Relaxed crystal structures

Li2CdGeS4 (I-42m), relaxed in r2SCAN:
{"group": "I-42m", "cell": {"a": 5.537, "c": 11.036}, "sites": [["Cd", "2a", 0, 0, 0], ["Ge", "2b", 0, 0, 0.5], ["Li", "4d", 0, 0.5, 0.25], ["S", "8i", 0.2761, 0.2761, 0.1241]]}

Cs2CdGeI6 (Fm-3m), relaxed in r2SCAN:
{"group": "Fm-3m", "cell": {"a": 11.932}, "sites": [["Cs", "8c", 0.25, 0.25, 0.25], ["Cd", "4b", 0.5, 0.5, 0.5], ["Ge", "4a", 0, 0, 0], ["I", "24e", 0.2493, 0, 0]]}

CdGe3Te4 (R3m), relaxed in r2SCAN:
{"group": "R3m", "cell": {"a": 8.446, "c": 10.957}, "sites": [["Cd", "3a", 0, 0, 0.008], ["Ge", "9b", 0.5027, 0.4973, 0.0029], ["Te", "3a", 0, 0, 0.4653], ["Te", "9b", 0.4918, 0.5082, 0.4706]]}

CdGe2Te2Br2 (P-3m1), relaxed in r2SCAN:
{"group": "P-3m1", "cell": {"a": 4.023, "c": 15.212}, "sites": [["Cd", "1b", 0, 0, 0.5], ["Ge", "2d", "1/3", "2/3", 0.0622], ["Te", "2c", 0, 0, 0.1592], ["Br", "2d", "1/3", "2/3", 0.3975]]}

CdGeSb2Te4I2 (P-3m1), relaxed in r2SCAN:
{"group": "P-3m1", "cell": {"a": 4.28, "c": 21.606}, "sites": [["Ge", "1a", 0, 0, 0], ["Cd", "1b", 0, 0, 0.5], ["Te", "2d", "1/3", "2/3", 0.0783], ["Sb", "2d", "1/3", "2/3", 0.8282], ["Te", "2c", 0, 0, 0.25], ["I", "2d", "1/3", "2/3", 0.4204]]}

CdGe2As2Cl2 (P-3m1), relaxed in r2SCANh:
{"group": "P-3m1", "cell": {"a": 3.795, "c": 14.582}, "sites": [["Cd", "1b", 0, 0, 0.5], ["Ge", "2c", 0, 0, 0.0834], ["As", "2d", "1/3", "2/3", 0.1588], ["Cl", "2d", "1/3", "2/3", 0.6]]}

CdSnGeP2Cl2 (P3m1), relaxed in r2SCANh:
{"group": "P3m1", "cell": {"a": 3.795, "c": 14.604}, "sites": [["Cd", "1a", 0, 0, 0.5], ["Ge", "1a", 0, 0, 0.0971], ["Sn", "1a", 0, 0, 0.916], ["P", "1b", "1/3", "2/3", 0.165], ["P", "1c", "2/3", "1/3", 0.835], ["Cl", "1b", "1/3", "2/3", 0.5998], ["Cl", "1c", "2/3", "1/3", 0.4001]]}

CdInGeAsSeCl2 (P3m1), relaxed in r2SCAN:
{"group": "P3m1", "cell": {"a": 3.883, "c": 14.732}, "sites": [["Cd", "1a", 0, 0, 0.5], ["Ge", "1a", 0, 0, 0.0969], ["In", "1a", 0, 0, 0.9185], ["As", "1b", "1/3", "2/3", 0.1714], ["Se", "1c", "2/3", "1/3", 0.8275], ["Cl", "1b", "1/3", "2/3", 0.5964], ["Cl", "1c", "2/3", "1/3", 0.4036]]}

CdInGeAsSeBr2 (P3m1), relaxed in r2SCANh:
{"group": "P3m1", "cell": {"a": 3.925, "c": 15.204}, "sites": [["Cd", "1a", 0, 0, 0.5], ["Ge", "1a", 0, 0, 0.0941], ["In", "1a", 0, 0, 0.9216], ["As", "1b", "1/3", "2/3", 0.165], ["Se", "1c", "2/3", "1/3", 0.8359], ["Br", "1b", "1/3", "2/3", 0.6051], ["Br", "1c", "2/3", "1/3", 0.3949]]}

CdInGeAsSeCl2 (P-3m1), relaxed in r2SCAN:
{"group": "P-3m1", "cell": {"a": 3.883, "c": 29.458}, "sites": [["Cd", "1a", 0, 0, 0], ["Cd", "1b", 0, 0, 0.5], ["Cl", "2d", "1/3", "2/3", 0.0482], ["Se", "2d", "1/3", "2/3", 0.8362], ["In", "2c", 0, 0, 0.2093], ["Ge", "2c", 0, 0, 0.2985], ["As", "2d", "1/3", "2/3", 0.3358], ["Cl", "2d", "1/3", "2/3", 0.5482]]}

CdInGeAsSeCl2 (P-3m1), relaxed in r2SCAN:
{"group": "P-3m1", "cell": {"a": 3.883, "c": 29.429}, "sites": [["Ge", "2c", 0, 0, 0.0415], ["As", "2d", "1/3", "2/3", 0.0782], ["Cl", "2d", "1/3", "2/3", 0.8051], ["Cd", "2c", 0, 0, 0.2432], ["Cl", "2d", "1/3", "2/3", 0.2914], ["Se", "2d", "1/3", "2/3", 0.5932], ["In", "2c", 0, 0, 0.4526]]}
